Relaxed structures: AgIn5S4Se4

One point defect at a time was put into AgIn5S4Se4: S-on-Se antisite; In vacancy (next to 4 S); Cu interstitial. The perfect cell has 28 atoms. Its lattice was held, and the atoms relaxed.

A neutral S-on-Se antisite in AgIn5S4Se4 (P-42m), 28-atom cell, relaxed in r2SCAN:
28
Lattice="-5.7476 5.7476 0 -5.7476 -5.7476 0 5.7476 0 11.6889" pbc="T T T"
Ag -5.706 -5.706 0.054
Se -1.57 -1.57 1.457
Se -7.294 -1.546 1.467
Se -4.185 1.563 1.471
S -4.27 -4.27 1.603
In -5.738 -2.892 2.991
In -8.64 0.01 2.991
In -2.873 -0.006 2.999
In -5.754 2.874 2.999
S -4.382 -1.382 4.543
S -7.129 1.366 4.543
S -1.368 1.363 4.551
S -4.384 4.38 4.551
In -2.876 -2.876 5.842
In -2.869 2.878 5.832
S -1.367 -1.367 7.121
S -4.377 1.37 7.115
S 1.372 1.372 7.14
S -1.364 4.383 7.122
In 0.006 -2.871 8.672
In -2.871 0.006 8.672
In 2.885 0.002 8.686
In 0.002 2.885 8.686
Se -1.535 -4.193 10.22
Se 1.564 -1.56 10.212
Se -4.193 -1.535 10.22
Se -1.56 1.564 10.212
Ag 0.012 0.012 11.673

A neutral S-on-Se antisite in AgIn5S4Se4 (P-42m), 28-atom cell, relaxed in PBEsol:
28
Lattice="-5.6911 5.6911 0 -5.6911 -5.6911 0 5.6911 0 11.4174" pbc="T T T"
Ag -5.666 -5.666 0.05
Se -7.247 -1.556 1.345
Se -1.593 -1.593 1.34
Se -4.106 1.585 1.353
S -4.21 -4.21 1.48
In -5.682 -2.865 2.891
In -8.556 0.009 2.891
In -2.846 -0.007 2.901
In -5.698 2.845 2.901
S -4.37 -1.34 4.451
S -7.031 1.321 4.451
S -1.325 1.32 4.46
S -4.371 4.367 4.46
In -2.846 -2.846 5.707
In -2.84 2.851 5.697
S -1.323 -1.323 6.942
S -4.364 1.327 6.936
S -1.319 4.372 6.942
S 1.33 1.33 6.962
In 0.008 -2.841 8.501
In -2.841 0.008 8.501
In 2.859 0.004 8.514
In 0.004 2.859 8.514
Se -1.552 -4.117 10.068
Se -4.117 -1.552 10.068
Se 1.583 -1.575 10.06
Se -1.575 1.583 10.06
Ag 0.019 0.019 11.398

A neutral S-on-Se antisite in AgIn5S4Se4 (P-42m), 28-atom cell, relaxed in r2SCAN+D3(BJ)-ATM:
28
Lattice="-5.721 5.721 0 -5.721 -5.721 0 5.721 0 11.547" pbc="T T T"
Ag -5.682 -5.682 0.056
Se -7.274 -1.553 1.42
Se -1.582 -1.582 1.412
Se -4.147 1.574 1.427
S -4.23 -4.23 1.554
In -5.71 -2.877 2.944
In -8.598 0.011 2.944
In -2.859 -0.006 2.954
In -5.727 2.862 2.954
S -4.375 -1.362 4.498
S -7.083 1.346 4.498
S -1.346 1.344 4.504
S -4.377 4.375 4.504
In -2.864 -2.864 5.772
In -2.856 2.865 5.76
S -1.348 -1.348 7.025
S -4.371 1.351 7.017
S 1.351 1.351 7.046
S -1.345 4.376 7.027
In 0.005 -2.859 8.575
In -2.859 0.005 8.575
In 2.87 0 8.591
In 0 2.87 8.591
Se -1.545 -4.158 10.123
Se 1.572 -1.573 10.117
Se -4.158 -1.545 10.123
Se -1.573 1.572 10.117
Ag 0.015 0.015 11.529

A neutral In vacancy (next to 4 S) in AgIn5S4Se4 (P-42m), 28-atom cell, spin-polarized, relaxed in r2SCAN:
{"group": "I-4m2", "cell": {"a": 8.128, "c": 23.378}, "sites": [["Ag", "2a", 0, 0, 0], ["Ag", "2b", 0, 0, 0.5], ["In", "2c", 0, 0.5, 0.25], ["In", "16j", 0.238, 0.2454, 0.6323], ["S", "8i", 0, 0.2273, 0.6961], ["S", "8i", 0, 0.2418, 0.1929], ["Se", "8i", 0, 0.2672, 0.9356], ["Se", "8i", 0, 0.2745, 0.4389]]}

A neutral In vacancy (next to 4 S) in AgIn5S4Se4 (P-42m), 28-atom cell, spin-polarized, relaxed in PBEsol:
{"group": "I-4m2", "cell": {"a": 8.048, "c": 22.835}, "sites": [["Ag", "2a", 0, 0, 0], ["Ag", "2b", 0, 0, 0.5], ["In", "2c", 0, 0.5, 0.25], ["In", "16j", 0.2373, 0.2446, 0.6319], ["S", "8i", 0, 0.2197, 0.6978], ["S", "8i", 0, 0.236, 0.1939], ["Se", "8i", 0, 0.2727, 0.9383], ["Se", "8i", 0, 0.279, 0.4417]]}

A neutral In vacancy (next to 4 S) in AgIn5S4Se4 (P-42m), 28-atom cell, spin-polarized, relaxed in r2SCAN+D3(BJ)-ATM:
{"group": "I-4m2", "cell": {"a": 8.091, "c": 23.094}, "sites": [["Ag", "2a", 0, 0, 0], ["Ag", "2b", 0, 0, 0.5], ["In", "2c", 0, 0.5, 0.25], ["In", "16j", 0.2373, 0.2461, 0.6327], ["S", "8i", 0, 0.2278, 0.6977], ["S", "8i", 0, 0.2389, 0.1936], ["Se", "8i", 0, 0.2704, 0.9365], ["Se", "8i", 0, 0.2761, 0.4391]]}

A neutral Cu interstitial in AgIn5S4Se4 (P-42m), 28-atom cell, relaxed in r2SCAN:
29
Lattice="-5.7476 5.7476 0 -5.7476 -5.7476 0 5.7476 0 11.6889" pbc="T T T"
Ag -2.973 -2.973 0.059
Ag -5.846 -0.1 0.317
Se -4.539 -4.539 1.435
Se -7.478 -1.73 1.428
Se -1.407 -1.407 1.435
Se -4.215 1.532 1.428
In -5.895 -2.981 3.007
In -8.729 -0.147 3.008
In -2.965 -0.051 3.007
In -5.799 2.783 3.008
S -4.468 -1.478 4.478
S -7.226 1.28 4.478
S -1.464 1.266 4.599
S -4.482 4.284 4.599
In -2.973 -2.973 5.794
In -2.973 2.775 5.879
S -1.501 -1.5 7.142
S -4.499 1.249 7.135
S 1.302 1.302 7.142
S -1.447 4.3 7.135
In -0.146 -3.029 8.673
In -3.03 -0.145 8.673
In 2.831 -0.052 8.673
In -0.053 2.832 8.673
Se 1.29 -1.488 10.143
Se -1.488 1.29 10.144
Se -1.586 -4.36 10.344
Se -4.358 -1.587 10.343
Cu -0.098 5.648 11.466

A neutral Cu interstitial in AgIn5S4Se4 (P-42m), 28-atom cell, relaxed in PBEsol:
29
Lattice="-5.6911 5.6911 0 -5.6911 -5.6911 0 5.6911 0 11.4174" pbc="T T T"
Ag -2.943 -2.944 0.016
Ag -5.789 -0.098 0.403
Se -7.443 -1.752 1.328
Se -4.135 1.556 1.328
Se -4.489 -4.489 1.361
Se -1.398 -1.398 1.361
In -5.842 -2.949 2.934
In -8.64 -0.151 2.934
In -2.939 -0.045 2.934
In -5.736 2.753 2.934
S -4.466 -1.422 4.407
S -7.113 1.225 4.407
S -1.419 1.223 4.533
S -4.469 4.272 4.533
In -2.944 -2.944 5.645
In -2.944 2.747 5.752
S -1.453 -1.453 6.929
S -4.49 1.201 6.939
S 1.257 1.257 6.929
S -1.397 4.294 6.939
In -0.15 -2.998 8.472
In -2.999 -0.15 8.472
In 2.802 -0.046 8.472
In -0.046 2.802 8.472
Se 1.253 -1.449 9.954
Se -1.448 1.252 9.954
Se -1.602 -4.285 10.163
Se -4.285 -1.602 10.163
Cu -0.098 5.593 11.174

A neutral Cu interstitial in AgIn5S4Se4 (P-42m), 28-atom cell, relaxed in r2SCAN+D3(BJ)-ATM:
{"group": "Imm2", "cell": {"a": 8.091, "b": 8.091, "c": 23.094}, "sites": [["Ag", "2a", 0, 0, 0.5151], ["Ag", "2b", 0, 0.5, 0.0024], ["Cu", "2a", 0, 0, 0.9897], ["In", "2b", 0, 0.5, 0.2474], ["In", "2b", 0, 0.5, 0.7519], ["In", "8e", 0.246, 0.2552, 0.6288], ["In", "8e", 0.2495, 0.2404, 0.8708], ["S", "4c", 0.2352, 0, 0.1977], ["S", "4c", 0.2365, 0, 0.6922], ["S", "4d", 0, 0.2314, 0.8045], ["S", "4d", 0, 0.2414, 0.3044], ["Se", "4c", 0.2383, 0.5, 0.4433], ["Se", "4c", 0.2407, 0, 0.4341], ["Se", "4d", 0, 0.2274, 0.0613], ["Se", "4d", 0, 0.2869, 0.5602]]}
